Relaxed structures from a DFT study of Al on Ga's site at the intrinsic stacking fault on (111) in GaP (F-43m)

They can include metastable forms, forms that only their symmetry keeps from distorting, and reference structures, such as a clean host or a free molecule. Many lattices were held, and may come from another functional. Learned potentials proposed many of the starting structures, and made any amorphous part.

A periodic cell with the fault and no guest (8 Ga and 8 P atoms), relaxed in r2SCAN:
16
Lattice="3.8654 0 0 1.9327 3.3475 0 0 0 25.2799" pbc="T T T"
P 0 0 2.351
Ga 3.865 2.232 3.139
P 3.865 2.232 5.507
Ga 1.933 1.116 6.296
P 1.933 1.116 8.662
Ga 0 0 9.456
P 0 0 11.833
Ga 1.933 1.116 12.629
P 1.933 1.116 15.006
Ga 0 0 15.797
P 0 0 18.163
Ga 3.865 2.232 18.952
P 3.865 2.232 21.319
Ga 1.933 1.116 22.108
P 1.933 1.116 24.475
Ga 0 0 25.263

A periodic cell with the fault and a point defect at one site (1 Al, 95 Ga and 96 P atoms), relaxed in r2SCAN:
192
Lattice="11.5961 -6.695 0 0 13.3901 0 0 0 25.2799" pbc="T T T"
P 5.798 -3.347 2.35
P 9.664 -3.348 2.349
P 3.866 0.001 2.35
P 7.731 0 2.35
P 1.933 3.348 2.35
P 5.798 3.348 2.35
P 9.663 3.348 2.35
P 0 6.695 2.35
P 3.865 6.696 2.35
P 7.731 6.695 2.349
P 0 0 2.35
P 1.932 10.043 2.35
Ga 7.731 -4.463 3.139
Ga 1.933 -1.115 3.139
Ga 5.798 -1.115 3.139
Ga 9.664 -1.116 3.139
Ga 0.001 2.233 3.139
Ga 3.866 2.232 3.139
Ga 7.731 2.232 3.139
Ga 1.933 5.58 3.139
Ga 5.798 5.58 3.139
Ga 9.664 5.579 3.139
Ga 0 8.927 3.139
Ga 3.865 8.927 3.139
P 7.73 -4.463 5.506
P 1.932 -1.115 5.506
P 5.798 -1.116 5.506
P 9.663 -1.116 5.506
P 0 2.232 5.506
P 3.865 2.232 5.506
P 7.73 2.232 5.506
P 1.932 5.58 5.506
P 5.797 5.58 5.506
P 9.663 5.58 5.506
P -0.001 8.927 5.506
P 3.865 8.927 5.506
Ga 9.663 -5.578 6.294
Ga 3.865 -2.231 6.295
Ga 7.731 -2.231 6.295
Ga 1.933 1.117 6.294
Ga 5.798 1.116 6.295
Ga 9.662 1.116 6.295
Ga 0 4.464 6.295
Ga 3.865 4.464 6.295
Ga 7.731 4.464 6.294
Ga 1.932 7.812 6.295
Ga 5.798 7.811 6.295
Ga 0 11.159 6.294
P 9.662 -5.579 8.66
P 3.865 -2.232 8.661
P 7.73 -2.232 8.661
P 11.595 -2.232 8.661
P 1.933 1.116 8.66
P 5.798 1.116 8.661
P 9.662 1.116 8.66
P 3.865 4.464 8.661
P 7.73 4.464 8.66
P 1.932 7.811 8.661
P 5.797 7.81 8.661
P -0.001 11.157 8.66
Ga 5.798 -3.348 9.455
Ga 9.662 -3.347 9.455
Ga 3.866 -0.001 9.455
Ga 7.73 0 9.455
Ga 1.932 3.349 9.455
Ga 5.798 3.348 9.454
Ga 9.663 3.347 9.455
Ga -0.001 6.695 9.454
Ga 3.865 6.695 9.455
Ga 7.73 6.695 9.455
Ga 11.594 6.694 9.452
Ga 1.932 10.042 9.456
P 5.798 -3.349 11.832
P 9.662 -3.348 11.832
P 0.001 0.001 11.831
P 3.862 0.001 11.833
P 7.731 0 11.833
P 11.595 0.001 11.832
P 1.932 3.344 11.833
P 5.798 3.347 11.832
P 9.662 3.347 11.832
P 3.865 6.696 11.833
P 7.729 6.695 11.832
P 1.932 10.042 11.833
Ga 3.866 -2.233 12.628
Ga 7.73 -2.232 12.629
Al 1.931 1.115 12.621
Ga 5.798 1.114 12.628
Ga 9.663 1.116 12.629
Ga -0.001 4.464 12.628
Ga 3.865 4.465 12.628
Ga 7.73 4.463 12.629
Ga 11.594 4.462 12.628
Ga 1.932 7.81 12.629
Ga 5.798 7.81 12.629
Ga 9.662 7.809 12.628
P 3.866 -2.232 15.006
P 7.731 -2.233 15.006
P 1.933 1.116 14.997
P 5.798 1.115 15.006
P 9.663 1.115 15.006
P 0.001 4.463 15.005
P 3.864 4.463 15.005
P 7.731 4.463 15.006
P 1.933 7.81 15.006
P 5.798 7.81 15.006
P 9.664 7.809 15.005
P -0.001 11.158 15.006
Ga 5.799 -3.348 15.797
Ga 9.664 -3.348 15.796
Ga 0.002 0 15.796
Ga 3.865 0 15.798
Ga 7.731 -0.001 15.797
Ga 1.933 3.346 15.798
Ga 5.798 3.347 15.796
Ga 9.664 3.347 15.797
Ga 0 6.695 15.797
Ga 3.865 6.694 15.797
Ga 7.731 6.694 15.797
Ga 1.933 10.042 15.796
P 5.799 -3.347 18.162
P 9.664 -3.348 18.162
P 3.866 0 18.163
P 7.732 -0.001 18.163
P 1.933 3.347 18.163
P 5.799 3.347 18.162
P 9.665 3.347 18.163
P 0.002 6.694 18.162
P 3.866 6.695 18.163
P 7.731 6.695 18.162
P 1.933 10.042 18.162
P -0.001 13.389 18.161
Ga 7.731 -4.463 18.951
Ga 1.933 -1.116 18.951
Ga 5.799 -1.115 18.951
Ga 9.665 -1.116 18.95
Ga 0.001 2.231 18.95
Ga 3.866 2.231 18.951
Ga 7.732 2.231 18.951
Ga 1.934 5.578 18.951
Ga 5.799 5.579 18.95
Ga 9.663 5.578 18.951
Ga 0.001 8.926 18.951
Ga 3.866 8.927 18.951
P 7.732 -4.463 21.318
P 1.932 -1.116 21.318
P 5.799 -1.116 21.318
P 9.665 -1.116 21.317
P 0 2.231 21.317
P 3.866 2.232 21.318
P 7.732 2.231 21.318
P 1.934 5.579 21.318
P 5.799 5.579 21.317
P 9.664 5.579 21.318
P 0.001 8.926 21.318
P 3.866 8.927 21.318
Ga 9.664 -5.579 22.107
Ga 3.866 -2.231 22.107
Ga 7.732 -2.231 22.107
Ga 1.934 1.116 22.107
Ga 5.799 1.116 22.107
Ga 9.664 1.116 22.106
Ga 0.001 4.463 22.106
Ga 3.867 4.464 22.107
Ga 7.732 4.463 22.106
Ga 1.934 7.811 22.107
Ga 5.799 7.811 22.106
Ga 0 11.158 22.107
P 9.664 -5.579 24.474
P 3.865 -2.231 24.474
P 7.732 -2.232 24.474
P 1.933 1.116 24.474
P 5.799 1.116 24.474
P 9.664 1.116 24.473
P 0.001 4.463 24.473
P 3.866 4.464 24.474
P 7.731 4.463 24.473
P 1.933 7.811 24.474
P 5.799 7.811 24.473
P 0 11.159 24.474
Ga 5.798 -3.347 25.263
Ga 9.664 -3.347 25.262
Ga 0.001 0 25.263
Ga 3.866 0 25.263
Ga 7.731 0 25.262
Ga 1.934 3.348 25.262
Ga 5.799 3.348 25.263
Ga 9.664 3.347 25.262
Ga 0.001 6.695 25.263
Ga 3.866 6.696 25.262
Ga 7.731 6.695 25.262
Ga 1.933 10.043 25.263

A periodic cell with the fault and a point defect at one site (1 Al, 95 Ga and 96 P atoms), relaxed in r2SCAN:
192
Lattice="11.5961 -6.695 0 0 13.3901 0 0 0 25.2799" pbc="T T T"
P 5.799 -3.348 2.349
P 9.665 -3.348 2.35
P 0.001 0 2.35
P 3.866 0 2.35
P 7.731 0 2.35
P 1.933 3.348 2.35
P 9.664 3.347 2.35
P 3.866 6.695 2.35
P 7.732 6.695 2.35
P 1.934 10.042 2.35
P 5.799 3.348 2.35
P 0.001 6.695 2.35
Ga 7.732 -4.463 3.138
Ga 1.934 -1.116 3.139
Ga 5.799 -1.116 3.139
Ga 9.664 -1.116 3.139
Ga 0.001 2.232 3.139
Ga 3.866 2.232 3.139
Ga 7.732 2.232 3.139
Ga 1.934 5.579 3.139
Ga 5.799 5.58 3.139
Ga 9.664 5.579 3.139
Ga 0.001 8.927 3.138
Ga 3.866 8.927 3.139
P 7.731 -4.463 5.505
P 1.933 -1.116 5.506
P 5.799 -1.116 5.506
P 9.664 -1.116 5.506
P 0.001 2.231 5.506
P 3.866 2.232 5.506
P 7.73 2.232 5.506
P 1.933 5.579 5.506
P 5.798 5.579 5.506
P 9.664 5.579 5.506
P 0 8.925 5.505
P 3.866 8.926 5.506
Ga 9.662 -5.579 6.294
Ga 3.866 -2.232 6.295
Ga 7.732 -2.232 6.295
Ga 1.935 1.116 6.295
Ga 5.798 1.115 6.295
Ga 9.663 1.116 6.295
Ga 0 4.463 6.295
Ga 3.865 4.463 6.295
Ga 7.731 4.463 6.295
Ga 1.934 7.811 6.295
Ga 5.799 7.81 6.295
Ga 0.001 11.156 6.294
P 9.667 -5.582 8.661
P 3.865 -2.232 8.661
P 7.731 -2.231 8.661
P 1.929 1.113 8.663
P 5.798 1.115 8.661
P 9.663 1.116 8.661
P 0 4.463 8.661
P 3.865 4.463 8.661
P 7.731 4.463 8.661
P 1.934 7.811 8.661
P 5.798 7.81 8.661
P 0 11.163 8.662
Ga 5.798 -3.348 9.454
Ga 9.663 -3.348 9.455
Al 0 0 9.456
Ga 3.866 0.001 9.455
Ga 7.731 0 9.456
Ga 1.933 3.347 9.455
Ga 5.798 3.347 9.454
Ga 9.664 3.346 9.455
Ga 0 6.695 9.454
Ga 3.866 6.695 9.456
Ga 7.73 6.696 9.455
Ga 1.932 10.042 9.455
P 5.798 -3.348 11.832
P 9.663 -3.348 11.833
P 0 0 11.829
P 3.865 0 11.833
P 7.73 0 11.833
P 1.933 3.347 11.833
P 5.798 3.347 11.832
P 9.663 3.347 11.833
P -0.001 6.695 11.832
P 3.865 6.695 11.833
P 7.731 6.695 11.833
P 1.932 10.042 11.833
Ga 9.663 -5.58 12.63
Ga 3.865 -2.232 12.628
Ga 7.73 -2.232 12.629
Ga 1.932 1.116 12.631
Ga 5.797 1.116 12.629
Ga 9.662 1.115 12.629
Ga -0.001 4.463 12.628
Ga 3.865 4.463 12.629
Ga 7.73 4.463 12.628
Ga 1.932 7.811 12.629
Ga 5.797 7.81 12.629
Ga -0.001 11.158 12.63
P 9.663 -5.579 15.007
P 3.865 -2.232 15.005
P 7.731 -2.232 15.006
P 1.934 1.116 15.008
P 5.798 1.116 15.006
P 9.663 1.116 15.006
P 0 4.463 15.006
P 3.866 4.463 15.006
P 7.731 4.463 15.006
P 1.933 7.811 15.006
P 5.798 7.811 15.006
P 0 11.158 15.007
Ga 5.798 -3.347 15.796
Ga 9.664 -3.347 15.797
Ga 0 0 15.796
Ga 3.866 0 15.797
Ga 7.731 0 15.797
Ga 1.933 3.348 15.797
Ga 5.798 3.348 15.797
Ga 9.663 3.347 15.797
Ga 0 6.695 15.796
Ga 3.866 6.695 15.797
Ga 7.731 6.695 15.797
Ga 1.933 10.043 15.797
P 5.798 -3.347 18.162
P 9.664 -3.347 18.163
P 0 0 18.162
P 3.866 0 18.163
P 7.731 0 18.163
P 1.933 3.348 18.163
P 5.798 3.347 18.162
P 9.664 3.347 18.163
P 0.001 6.695 18.162
P 3.866 6.695 18.163
P 7.731 6.695 18.163
P 1.933 10.043 18.163
Ga 7.731 -4.463 18.951
Ga 1.933 -1.116 18.951
Ga 5.799 -1.116 18.951
Ga 9.664 -1.116 18.951
Ga 0 2.232 18.951
Ga 3.866 2.232 18.951
Ga 7.731 2.232 18.951
Ga 1.933 5.579 18.951
Ga 5.798 5.579 18.951
Ga 9.664 5.579 18.951
Ga 0.001 8.927 18.951
Ga 3.866 8.927 18.951
P 7.731 -4.463 21.318
P 1.933 -1.116 21.318
P 5.799 -1.116 21.318
P 9.664 -1.116 21.318
P 0 2.231 21.318
P 3.866 2.232 21.318
P 7.731 2.231 21.318
P 1.933 5.579 21.318
P 5.799 5.579 21.318
P 9.664 5.579 21.317
P 0.001 8.926 21.318
P 3.866 8.927 21.318
Ga 9.664 -5.579 22.107
Ga 3.866 -2.231 22.107
Ga 7.732 -2.232 22.107
Ga 1.934 1.116 22.107
Ga 5.799 1.115 22.107
Ga 9.664 1.116 22.107
Ga 0.001 4.463 22.107
Ga 3.866 4.463 22.107
Ga 7.732 4.463 22.107
Ga 1.934 7.811 22.107
Ga 5.799 7.811 22.107
Ga 0.001 11.158 22.107
P 9.664 -5.579 24.473
P 3.866 -2.232 24.473
P 7.732 -2.232 24.474
P 1.933 1.116 24.474
P 5.799 1.116 24.474
P 9.664 1.116 24.474
P 0.001 4.463 24.474
P 3.866 4.463 24.474
P 7.732 4.463 24.474
P 1.934 7.811 24.474
P 5.799 7.811 24.474
P 0.001 11.158 24.474
Ga 5.799 -3.347 25.262
Ga 9.664 -3.348 25.262
Ga 0.001 0 25.263
Ga 3.866 0 25.263
Ga 7.732 0 25.262
Ga 1.934 3.347 25.262
Ga 5.799 3.348 25.263
Ga 9.664 3.348 25.262
Ga 0.001 6.695 25.263
Ga 3.866 6.695 25.263
Ga 7.732 6.695 25.263
Ga 1.934 10.043 25.262

A periodic cell with the fault and a point defect at one site (1 Al, 95 Ga and 96 P atoms), relaxed in r2SCAN:
192
Lattice="11.5961 -6.695 0 0 13.3901 0 0 0 25.2799" pbc="T T T"
P 5.799 -3.348 2.35
P 9.664 -3.348 2.35
P 3.866 0 2.35
P 7.731 0 2.35
P 1.933 3.347 2.35
P 3.866 6.695 2.35
P 7.732 6.695 2.35
P 0.001 0 2.35
P 5.799 3.347 2.35
P 9.664 3.347 2.35
P 0.001 6.695 2.351
P 1.933 10.042 2.35
Ga 7.732 -4.463 3.139
Ga 1.934 -1.116 3.139
Ga 5.799 -1.116 3.139
Ga 9.664 -1.116 3.139
Ga 0.001 2.232 3.139
Ga 3.866 2.231 3.139
Ga 7.732 2.232 3.139
Ga 1.934 5.579 3.139
Ga 5.799 5.579 3.139
Ga 9.664 5.579 3.139
Ga 0.001 8.927 3.139
Ga 3.866 8.927 3.139
P 7.731 -4.464 5.506
P 1.933 -1.116 5.507
P 5.798 -1.116 5.506
P 9.664 -1.116 5.506
P 0.001 2.231 5.506
P 3.866 2.232 5.506
P 7.731 2.232 5.506
P 1.933 5.579 5.506
P 5.798 5.579 5.506
P 9.664 5.579 5.506
P 0 8.927 5.507
P 3.865 8.926 5.506
Ga 9.664 -5.579 6.295
Ga 3.866 -2.232 6.295
Ga 7.731 -2.232 6.294
Ga 1.934 1.116 6.295
Ga 5.799 1.115 6.295
Ga 9.663 1.116 6.295
Ga 0 4.463 6.295
Ga 3.866 4.463 6.295
Ga 7.731 4.464 6.295
Ga 1.933 7.811 6.295
Ga 5.798 7.811 6.295
Ga 0 11.158 6.295
P 9.663 -5.58 8.661
P 3.865 -2.232 8.661
P 7.731 -2.232 8.66
P 1.933 1.116 8.661
P 5.798 1.116 8.661
P 9.663 1.115 8.661
P 0 4.462 8.661
P 3.865 4.463 8.661
P 7.731 4.463 8.661
P 1.933 7.81 8.661
P 5.798 7.811 8.661
P 0 11.158 8.661
Ga 5.798 -3.348 9.454
Ga 9.663 -3.348 9.455
Ga 0 0 9.454
Ga 3.866 0 9.455
Ga 7.731 0 9.455
Ga 1.933 3.347 9.455
Ga 5.798 3.347 9.454
Ga 9.663 3.347 9.455
Ga 0 6.694 9.454
Ga 3.865 6.695 9.455
Ga 7.731 6.695 9.455
Ga 1.933 10.042 9.455
P 5.798 -3.348 11.832
P 9.663 -3.348 11.832
P 0 -0.001 11.832
P 3.866 -0.001 11.832
P 7.731 0 11.832
P 1.932 3.347 11.833
P 5.798 3.347 11.832
P 9.663 3.347 11.832
P 0 6.694 11.832
P 3.865 6.695 11.832
P 7.73 6.694 11.832
P 1.933 10.042 11.832
Ga 9.662 -5.579 12.628
Ga 3.865 -2.233 12.629
Ga 7.73 -2.232 12.629
Ga 1.934 1.116 12.628
Ga 5.798 1.115 12.629
Ga 9.663 1.115 12.629
Ga -0.001 4.463 12.629
Ga 3.865 4.463 12.629
Ga 7.73 4.463 12.629
Ga 1.932 7.81 12.629
Ga 5.798 7.81 12.629
Ga 0 11.156 12.628
P 9.666 -5.581 15.006
P 3.865 -2.232 15.006
P 7.731 -2.231 15.006
P 1.932 1.114 15.006
P 5.799 1.116 15.006
P 9.663 1.115 15.006
P 0 4.463 15.006
P 3.866 4.463 15.006
P 7.732 4.463 15.006
P 1.933 7.809 15.006
P 5.797 7.811 15.006
P 0.001 11.16 15.006
Ga 5.799 -3.348 15.797
Ga 9.662 -3.347 15.796
Al 0.001 0 15.789
Ga 3.868 0.001 15.796
Ga 7.731 0 15.797
Ga 1.935 3.348 15.796
Ga 5.799 3.348 15.797
Ga 9.664 3.346 15.796
Ga 0 6.694 15.797
Ga 3.866 6.695 15.797
Ga 7.73 6.696 15.796
Ga 1.933 10.04 15.797
P 5.798 -3.347 18.162
P 9.664 -3.348 18.162
P 0 -0.001 18.153
P 3.866 0 18.163
P 7.732 0 18.163
P 1.933 3.347 18.163
P 5.798 3.347 18.163
P 9.664 3.347 18.163
P 0.001 6.695 18.163
P 3.866 6.695 18.163
P 7.732 6.695 18.162
P 1.934 10.042 18.163
Ga 7.731 -4.463 18.951
Ga 1.932 -1.115 18.951
Ga 5.799 -1.115 18.951
Ga 9.664 -1.116 18.951
Ga 0 2.23 18.951
Ga 3.866 2.231 18.951
Ga 7.732 2.232 18.951
Ga 1.934 5.579 18.951
Ga 5.799 5.58 18.951
Ga 9.665 5.58 18.951
Ga 0.001 8.926 18.951
Ga 3.866 8.926 18.951
P 7.732 -4.463 21.318
P 1.934 -1.117 21.318
P 5.799 -1.115 21.318
P 9.664 -1.116 21.318
P 0.001 2.232 21.318
P 3.866 2.232 21.318
P 7.731 2.232 21.318
P 1.933 5.579 21.318
P 5.799 5.579 21.318
P 9.664 5.579 21.318
P 0.001 8.926 21.318
P 3.866 8.927 21.318
Ga 9.664 -5.579 22.106
Ga 3.866 -2.232 22.107
Ga 7.732 -2.231 22.107
Ga 1.934 1.116 22.106
Ga 5.799 1.116 22.107
Ga 9.664 1.116 22.107
Ga 0 4.463 22.107
Ga 3.866 4.464 22.107
Ga 7.732 4.464 22.107
Ga 1.934 7.811 22.107
Ga 5.799 7.811 22.106
Ga 0.001 11.158 22.107
P 9.664 -5.579 24.474
P 3.866 -2.232 24.474
P 7.732 -2.232 24.474
P 1.933 1.116 24.474
P 5.799 1.116 24.474
P 9.664 1.116 24.474
P 0.001 4.463 24.474
P 3.866 4.463 24.474
P 7.732 4.463 24.474
P 1.933 7.811 24.474
P 5.799 7.811 24.473
P 0.001 11.158 24.474
Ga 5.799 -3.348 25.263
Ga 9.664 -3.348 25.262
Ga 0.001 0 25.263
Ga 3.866 0 25.263
Ga 7.732 0 25.262
Ga 1.934 3.347 25.263
Ga 5.799 3.348 25.263
Ga 9.664 3.348 25.263
Ga 0.001 6.695 25.263
Ga 3.866 6.695 25.263
Ga 7.732 6.695 25.262
Ga 1.934 10.042 25.263

A periodic cell with the fault and a point defect at one site (1 Al, 95 Ga and 96 P atoms), relaxed in r2SCAN:
192
Lattice="11.5961 -6.695 0 0 13.3901 0 0 0 25.2799" pbc="T T T"
P 5.797 -3.347 2.35
P 9.662 -3.347 2.349
P 7.73 0 2.35
P 1.932 3.348 2.349
P 5.798 3.349 2.349
P 9.663 3.348 2.35
P 3.865 6.696 2.35
P 1.932 10.042 2.349
P -0.001 0.001 2.35
P 3.864 0.001 2.35
P -0.001 6.695 2.35
P 7.731 6.696 2.35
Ga 7.73 -4.463 3.139
Ga 11.594 -4.461 3.138
Ga 5.797 -1.115 3.139
Ga 9.663 -1.115 3.139
Ga 3.866 2.233 3.138
Ga 7.73 2.232 3.139
Ga 1.932 5.58 3.139
Ga 5.798 5.58 3.139
Ga 9.663 5.579 3.139
Ga -0.001 8.927 3.139
Ga 3.865 8.927 3.139
Ga 1.932 12.273 3.138
P 7.73 -4.463 5.506
P 1.933 -1.111 5.507
P 5.798 -1.115 5.506
P 9.663 -1.115 5.506
P 0.004 2.23 5.507
P 3.861 2.229 5.507
P 7.731 2.232 5.506
P 1.932 5.58 5.506
P 5.797 5.58 5.506
P 9.663 5.579 5.507
P 0 8.927 5.506
P 3.866 8.927 5.506
Ga 9.662 -5.578 6.295
Ga 3.865 -2.232 6.295
Ga 7.731 -2.231 6.295
Al 1.933 1.116 6.295
Ga 5.799 1.117 6.294
Ga 9.663 1.117 6.295
Ga -0.001 4.464 6.295
Ga 3.866 4.464 6.294
Ga 7.73 4.464 6.295
Ga 1.933 7.812 6.295
Ga 5.798 7.811 6.296
Ga 0.001 11.158 6.295
P 9.664 -5.579 8.662
P 3.865 -2.231 8.662
P 7.732 -2.231 8.661
P 1.933 1.117 8.657
P 5.798 1.116 8.661
P 9.663 1.116 8.661
P 0.001 4.464 8.661
P 3.866 4.464 8.661
P 7.732 4.464 8.661
P 1.933 7.811 8.661
P 5.799 7.811 8.662
P 0 11.159 8.661
Ga 5.799 -3.347 9.455
Ga 9.664 -3.347 9.456
Ga 0.001 0.001 9.456
Ga 3.866 0 9.457
Ga 7.731 0.001 9.455
Ga 1.934 3.348 9.457
Ga 5.799 3.348 9.454
Ga 9.664 3.348 9.455
Ga 0 6.696 9.454
Ga 3.866 6.696 9.455
Ga 7.731 6.696 9.456
Ga 1.933 10.043 9.455
P 5.799 -3.347 11.833
P 9.664 -3.347 11.833
P 0 0 11.833
P 3.866 0 11.834
P 7.731 0 11.832
P 1.934 3.348 11.834
P 5.799 3.348 11.832
P 9.664 3.347 11.832
P 0.001 6.695 11.832
P 3.866 6.695 11.833
P 7.732 6.695 11.833
P 1.933 10.042 11.833
Ga 9.664 -5.579 12.629
Ga 3.866 -2.232 12.629
Ga 7.731 -2.232 12.629
Ga 1.933 1.116 12.628
Ga 5.799 1.116 12.629
Ga 9.664 1.116 12.628
Ga 0.001 4.464 12.629
Ga 3.867 4.464 12.629
Ga 7.732 4.464 12.629
Ga 1.933 7.811 12.629
Ga 5.799 7.811 12.629
Ga 0 11.158 12.629
P 9.664 -5.579 15.006
P 3.866 -2.231 15.006
P 7.732 -2.231 15.006
P 1.934 1.116 15.006
P 5.799 1.116 15.006
P 9.664 1.116 15.005
P 0.001 4.464 15.006
P 3.866 4.464 15.006
P 7.732 4.464 15.006
P 1.934 7.811 15.006
P 5.799 7.811 15.006
P 0.001 11.158 15.006
Ga 5.799 -3.347 15.796
Ga 9.664 -3.347 15.797
Ga 0.001 0 15.796
Ga 3.866 0 15.797
Ga 7.732 0 15.797
Ga 1.934 3.348 15.797
Ga 5.799 3.348 15.797
Ga 9.664 3.348 15.797
Ga 0.001 6.696 15.796
Ga 3.866 6.696 15.797
Ga 7.732 6.695 15.797
Ga 1.934 10.043 15.797
P 5.799 -3.347 18.162
P 9.664 -3.347 18.163
P 0 0 18.162
P 3.866 0 18.162
P 7.731 0 18.163
P 1.933 3.348 18.162
P 5.798 3.348 18.162
P 9.664 3.348 18.162
P 0 6.695 18.162
P 3.866 6.695 18.163
P 7.731 6.695 18.163
P 1.933 10.043 18.163
Ga 7.731 -4.463 18.951
Ga 1.933 -1.116 18.951
Ga 5.799 -1.115 18.951
Ga 9.664 -1.116 18.951
Ga 0 2.232 18.951
Ga 3.866 2.232 18.951
Ga 7.731 2.232 18.951
Ga 1.933 5.579 18.951
Ga 5.798 5.58 18.951
Ga 9.664 5.579 18.951
Ga 0 8.927 18.951
Ga 3.866 8.927 18.951
P 7.73 -4.463 21.318
P 1.932 -1.116 21.318
P 5.798 -1.115 21.317
P 9.663 -1.116 21.318
P 0 2.232 21.318
P 3.865 2.232 21.318
P 7.731 2.232 21.318
P 1.932 5.579 21.318
P 5.798 5.58 21.318
P 9.663 5.58 21.318
P 0 8.927 21.318
P 3.865 8.927 21.318
Ga 9.663 -5.579 22.107
Ga 3.865 -2.231 22.106
Ga 7.731 -2.231 22.106
Ga 1.933 1.116 22.107
Ga 5.798 1.116 22.106
Ga 9.663 1.116 22.107
Ga 0 4.463 22.107
Ga 3.865 4.464 22.106
Ga 7.731 4.464 22.107
Ga 1.933 7.811 22.106
Ga 5.798 7.811 22.107
Ga 0 11.159 22.107
P 9.663 -5.579 24.474
P 3.865 -2.231 24.473
P 7.73 -2.231 24.473
P 1.932 1.116 24.474
P 5.798 1.116 24.473
P 9.663 1.116 24.474
P 0 4.464 24.474
P 3.865 4.464 24.473
P 7.731 4.464 24.474
P 1.932 7.811 24.473
P 5.798 7.811 24.474
P -0.001 11.159 24.474
Ga 5.797 -3.347 25.263
Ga 9.663 -3.347 25.262
Ga 0 0 25.263
Ga 3.865 0.001 25.263
Ga 7.73 0.001 25.262
Ga 1.933 3.348 25.262
Ga 5.798 3.348 25.262
Ga 9.663 3.348 25.262
Ga 0 6.696 25.263
Ga 3.865 6.696 25.263
Ga 7.731 6.696 25.263
Ga 1.932 10.043 25.262
